Relaxed structures from a DFT study of CH2C(O)CHC(CH)O adsorbed on Rh(111) precovered with 4.0 N per nm²

They can include metastable forms and reference structures, such as a clean host or a free molecule. Learned potentials proposed many of the starting structures, and made any amorphous part.

A slab (C5H4N4O2Rh64), relaxed in rev-vdW-DF2 with the first 32 atoms held:
79
Lattice="10.7803 0 0 -5.3901 9.336 0 0 0 22.5" pbc="T T F"
Rh 0 1.556 6
Rh 2.695 1.556 6
Rh 5.39 1.556 6
Rh 8.085 1.556 6
Rh -1.347 3.89 6
Rh 1.347 3.89 6
Rh 4.043 3.89 6
Rh 6.738 3.89 6
Rh -2.695 6.224 6
Rh 0 6.224 6
Rh 2.695 6.224 6
Rh 5.39 6.224 6
Rh -4.043 8.558 6
Rh -1.348 8.558 6
Rh 1.348 8.558 6
Rh 4.043 8.558 6
Rh 1.347 0.778 8.2
Rh 4.043 0.778 8.2
Rh 6.738 0.778 8.2
Rh 9.433 0.778 8.2
Rh 0 3.112 8.2
Rh 2.695 3.112 8.2
Rh 5.39 3.112 8.2
Rh 8.085 3.112 8.2
Rh -1.347 5.446 8.2
Rh 1.347 5.446 8.2
Rh 4.043 5.446 8.2
Rh 6.738 5.446 8.2
Rh -2.695 7.78 8.2
Rh 0 7.78 8.2
Rh 2.695 7.78 8.2
Rh 5.39 7.78 8.2
Rh 6.725 2.33 10.333
Rh 1.348 7.004 10.321
Rh 6.732 7.008 10.335
Rh -5.388 9.333 10.328
Rh 2.68 0.005 10.404
Rh 5.379 0.002 10.386
Rh 8.082 -0.001 10.374
Rh 1.354 2.329 10.377
Rh 4.051 2.343 10.396
Rh 9.417 2.337 10.364
Rh 0.017 4.674 10.371
Rh 2.685 4.669 10.381
Rh 5.379 4.654 10.389
Rh 8.08 4.671 10.373
Rh -1.352 7.025 10.39
Rh 4.057 7.014 10.38
Rh -1.319 3.927 12.53
Rh -0.037 1.625 12.577
Rh 2.685 1.572 12.571
Rh 8.081 1.56 12.602
Rh 1.33 3.864 12.582
Rh 4.023 3.933 12.643
Rh 6.745 3.894 12.598
Rh -2.644 6.196 12.605
Rh -0.036 6.194 12.608
Rh 2.744 6.217 12.586
Rh 5.389 6.166 12.618
Rh -1.356 8.601 12.635
Rh 1.375 8.551 12.577
Rh 4.025 8.587 12.6
Rh 5.364 1.51 12.743
Rh -4.043 8.56 12.708
N 1.356 6.975 13.627
N 10.679 0.108 13.688
N 6.813 2.388 13.715
N 6.765 6.876 13.699
C 4.728 0.229 14.273
O 1.522 3.783 14.616
C 2.649 1.689 14.666
C 2.673 3.156 14.689
C 3.897 3.921 14.775
H 0.143 9.044 14.82
H 1.697 1.294 15.046
H 3.759 4.948 15.129
C 3.836 0.932 15.217
H 4.776 3.416 15.187
O 4.04 0.909 16.423

A slab (C5H4N4O2Rh64), relaxed in rev-vdW-DF2 with the first 32 atoms held:
79
Lattice="10.7803 0 0 -5.3901 9.336 0 0 0 22.5" pbc="T T F"
Rh 0 1.556 6
Rh 2.695 1.556 6
Rh 5.39 1.556 6
Rh 8.085 1.556 6
Rh -1.347 3.89 6
Rh 1.347 3.89 6
Rh 4.043 3.89 6
Rh 6.738 3.89 6
Rh -2.695 6.224 6
Rh 0 6.224 6
Rh 2.695 6.224 6
Rh 5.39 6.224 6
Rh -4.043 8.558 6
Rh -1.348 8.558 6
Rh 1.348 8.558 6
Rh 4.043 8.558 6
Rh 1.347 0.778 8.2
Rh 4.043 0.778 8.2
Rh 6.738 0.778 8.2
Rh 9.433 0.778 8.2
Rh 0 3.112 8.2
Rh 2.695 3.112 8.2
Rh 5.39 3.112 8.2
Rh 8.085 3.112 8.2
Rh -1.347 5.446 8.2
Rh 1.347 5.446 8.2
Rh 4.043 5.446 8.2
Rh 6.738 5.446 8.2
Rh -2.695 7.78 8.2
Rh 0 7.78 8.2
Rh 2.695 7.78 8.2
Rh 5.39 7.78 8.2
Rh 6.734 2.336 10.349
Rh 9.424 2.345 10.333
Rh -4.041 7 10.328
Rh 1.339 7.005 10.322
Rh 2.695 0.003 10.379
Rh 5.38 0.004 10.382
Rh 8.088 0.012 10.384
Rh 10.774 -0.001 10.359
Rh 1.347 2.344 10.369
Rh 4.045 2.342 10.401
Rh 0.016 4.668 10.393
Rh 2.687 4.669 10.375
Rh 5.382 4.657 10.388
Rh 8.079 4.664 10.385
Rh -1.354 7.016 10.393
Rh 4.045 7.009 10.367
Rh 4.051 8.571 12.51
Rh 0.03 1.523 12.572
Rh 2.655 1.549 12.582
Rh -1.324 3.937 12.615
Rh 1.37 3.882 12.571
Rh 4.025 3.933 12.645
Rh 6.71 3.892 12.602
Rh -2.675 6.215 12.617
Rh -0.049 6.212 12.613
Rh 2.741 6.216 12.582
Rh 5.363 6.2 12.617
Rh -4.045 8.595 12.605
Rh -1.357 8.599 12.634
Rh 1.377 8.559 12.568
Rh 5.353 1.505 12.731
Rh 8.079 1.552 12.719
N 1.364 6.982 13.622
N -1.21 2.385 13.682
N 6.719 7.018 13.661
N 6.689 2.44 13.763
C 4.715 0.225 14.272
O 1.524 3.778 14.599
C 2.622 1.669 14.678
C 2.666 3.137 14.687
C 3.896 3.892 14.777
H 0.135 9.05 14.819
H 1.668 1.295 15.075
H 3.763 4.918 15.133
C 3.804 0.898 15.221
H 4.772 3.379 15.186
O 3.986 0.832 16.429

A slab (C5H4N4O2Rh64), relaxed in rev-vdW-DF2 with the first 32 atoms held:
79
Lattice="10.7803 0 0 -5.3901 9.336 0 0 0 22.5" pbc="T T F"
Rh 0 1.556 6
Rh 2.695 1.556 6
Rh 5.39 1.556 6
Rh 8.085 1.556 6
Rh -1.347 3.89 6
Rh 1.347 3.89 6
Rh 4.043 3.89 6
Rh 6.738 3.89 6
Rh -2.695 6.224 6
Rh 0 6.224 6
Rh 2.695 6.224 6
Rh 5.39 6.224 6
Rh -4.043 8.558 6
Rh -1.348 8.558 6
Rh 1.348 8.558 6
Rh 4.043 8.558 6
Rh 1.347 0.778 8.2
Rh 4.043 0.778 8.2
Rh 6.738 0.778 8.2
Rh 9.433 0.778 8.2
Rh 0 3.112 8.2
Rh 2.695 3.112 8.2
Rh 5.39 3.112 8.2
Rh 8.085 3.112 8.2
Rh -1.347 5.446 8.2
Rh 1.347 5.446 8.2
Rh 4.043 5.446 8.2
Rh 6.738 5.446 8.2
Rh -2.695 7.78 8.2
Rh 0 7.78 8.2
Rh 2.695 7.78 8.2
Rh 5.39 7.78 8.2
Rh -1.35 2.344 10.338
Rh 6.741 2.337 10.348
Rh -4.04 7.002 10.341
Rh 1.344 7.004 10.346
Rh 4.049 6.994 10.348
Rh 5.37 0.009 10.364
Rh 8.089 0.004 10.351
Rh 1.338 2.343 10.378
Rh 4.027 2.331 10.388
Rh 0.005 4.662 10.378
Rh 2.685 4.657 10.373
Rh 5.381 4.656 10.367
Rh 8.079 4.672 10.399
Rh -1.355 7.011 10.377
Rh -2.699 9.333 10.388
Rh 5.384 9.329 10.366
Rh 6.644 3.821 12.505
Rh -0.001 1.513 12.58
Rh 2.64 1.541 12.581
Rh 5.409 1.535 12.646
Rh 8.018 1.56 12.591
Rh 1.401 3.897 12.565
Rh 4.059 3.92 12.647
Rh -0.022 6.228 12.617
Rh 2.676 6.218 12.624
Rh 5.382 6.171 12.589
Rh 1.349 8.527 12.616
Rh 4 8.529 12.631
Rh -4.063 8.596 12.606
Rh -1.299 8.642 12.632
Rh -1.369 3.904 12.784
Rh -2.693 6.24 12.79
N 9.4 2.197 13.673
N 6.597 7.062 13.702
N -1.255 5.511 13.826
N 2.683 7.75 13.762
C 4.848 0.368 14.232
O 1.58 3.791 14.593
C 2.665 1.677 14.677
C 2.72 3.144 14.678
C 3.954 3.892 14.78
H 0.271 9.199 14.786
H 1.721 1.315 15.107
H 3.831 4.919 15.139
C 3.855 0.901 15.194
H 4.821 3.368 15.194
O 3.973 0.702 16.396

A slab (C5H4N4O2Rh64), relaxed in rev-vdW-DF2 with the first 32 atoms held:
79
Lattice="10.7803 0 0 -5.3901 9.336 0 0 0 22.5" pbc="T T F"
Rh 0 1.556 6
Rh 2.695 1.556 6
Rh 5.39 1.556 6
Rh 8.085 1.556 6
Rh -1.347 3.89 6
Rh 1.347 3.89 6
Rh 4.043 3.89 6
Rh 6.738 3.89 6
Rh -2.695 6.224 6
Rh 0 6.224 6
Rh 2.695 6.224 6
Rh 5.39 6.224 6
Rh -4.043 8.558 6
Rh -1.348 8.558 6
Rh 1.348 8.558 6
Rh 4.043 8.558 6
Rh 1.347 0.778 8.2
Rh 4.043 0.778 8.2
Rh 6.738 0.778 8.2
Rh 9.433 0.778 8.2
Rh 0 3.112 8.2
Rh 2.695 3.112 8.2
Rh 5.39 3.112 8.2
Rh 8.085 3.112 8.2
Rh -1.347 5.446 8.2
Rh 1.347 5.446 8.2
Rh 4.043 5.446 8.2
Rh 6.738 5.446 8.2
Rh -2.695 7.78 8.2
Rh 0 7.78 8.2
Rh 2.695 7.78 8.2
Rh 5.39 7.78 8.2
Rh 2.698 0.002 10.334
Rh -1.355 7.006 10.327
Rh 0.006 0 10.35
Rh 8.085 0.005 10.373
Rh 1.35 2.334 10.384
Rh 4.046 2.345 10.384
Rh 6.732 2.336 10.362
Rh 9.42 2.333 10.363
Rh 0.013 4.662 10.372
Rh 2.702 4.676 10.368
Rh 5.387 4.673 10.395
Rh 8.081 4.654 10.382
Rh -4.04 7.009 10.373
Rh 1.359 7 10.366
Rh 4.041 7.001 10.381
Rh 0.003 9.328 10.386
Rh -1.335 3.913 12.507
Rh 1.335 8.53 12.511
Rh -0.035 1.599 12.636
Rh 2.677 1.613 12.586
Rh 5.378 1.556 12.586
Rh 1.305 3.869 12.598
Rh 3.984 3.905 12.583
Rh -2.68 6.202 12.572
Rh 0.06 6.198 12.572
Rh 5.415 6.246 12.624
Rh 2.703 6.27 12.636
Rh -4.072 8.554 12.602
Rh 4.042 8.52 12.653
Rh -1.337 8.567 12.706
Rh 8.076 1.559 12.82
Rh 6.712 3.969 12.765
N 2.579 0.086 13.678
N -1.29 6.868 13.681
N 9.523 0.712 13.771
N 6.61 2.309 13.772
C 6.117 5.306 14.28
O 1.523 4.109 14.622
C 3.906 4.02 14.68
C 2.649 4.782 14.69
H 6.939 5.778 14.845
C 2.615 6.223 14.781
H 3.773 3.015 15.103
H 1.656 6.637 15.11
C 5.143 4.703 15.219
H 3.492 6.72 15.205
O 5.326 4.75 16.428

A slab (C5H4N4O2Rh64), relaxed in rev-vdW-DF2 with the first 32 atoms held:
79
Lattice="10.7803 0 0 -5.3901 9.336 0 0 0 22.5" pbc="T T F"
Rh 0 1.556 6
Rh 2.695 1.556 6
Rh 5.39 1.556 6
Rh 8.085 1.556 6
Rh -1.347 3.89 6
Rh 1.347 3.89 6
Rh 4.043 3.89 6
Rh 6.738 3.89 6
Rh -2.695 6.224 6
Rh 0 6.224 6
Rh 2.695 6.224 6
Rh 5.39 6.224 6
Rh -4.043 8.558 6
Rh -1.348 8.558 6
Rh 1.348 8.558 6
Rh 4.043 8.558 6
Rh 1.347 0.778 8.2
Rh 4.043 0.778 8.2
Rh 6.738 0.778 8.2
Rh 9.433 0.778 8.2
Rh 0 3.112 8.2
Rh 2.695 3.112 8.2
Rh 5.39 3.112 8.2
Rh 8.085 3.112 8.2
Rh -1.347 5.446 8.2
Rh 1.347 5.446 8.2
Rh 4.043 5.446 8.2
Rh 6.738 5.446 8.2
Rh -2.695 7.78 8.2
Rh 0 7.78 8.2
Rh 2.695 7.78 8.2
Rh 5.39 7.78 8.2
Rh 9.42 2.343 10.334
Rh 8.081 4.665 10.344
Rh 1.346 7.001 10.331
Rh 4.035 6.994 10.32
Rh 2.697 0.018 10.36
Rh 5.379 0.007 10.37
Rh 4.047 2.333 10.386
Rh 6.75 2.341 10.385
Rh 1.339 2.355 10.368
Rh 0.003 4.661 10.414
Rh 2.697 4.671 10.409
Rh 5.371 4.658 10.389
Rh -1.34 7.005 10.389
Rh 6.737 6.999 10.369
Rh 2.701 9.322 10.376
Rh 5.391 9.331 10.364
Rh -3.994 8.574 12.528
Rh 0.033 1.506 12.572
Rh 8.049 1.5 12.616
Rh 2.652 1.556 12.574
Rh 1.359 3.882 12.581
Rh 6.662 3.872 12.614
Rh -0.047 6.213 12.592
Rh 5.43 6.214 12.579
Rh -2.696 6.305 12.618
Rh 1.337 8.582 12.577
Rh 4.085 8.566 12.604
Rh 5.4 1.513 12.666
Rh -1.373 3.884 12.698
Rh 4.059 3.855 12.656
Rh 2.716 6.219 12.667
Rh -1.382 8.616 12.656
N 1.249 7.026 13.649
N 9.45 2.18 13.669
N 7.949 4.752 13.673
N 4.182 7.05 13.697
C 4.787 0.33 14.249
O 1.561 3.78 14.606
C 2.614 1.648 14.672
C 2.69 3.114 14.685
C 3.94 3.831 14.788
H 0.192 9.135 14.8
H 1.66 1.292 15.084
H 3.848 4.866 15.129
C 3.792 0.865 15.202
H 4.79 3.287 15.211
O 3.891 0.661 16.405
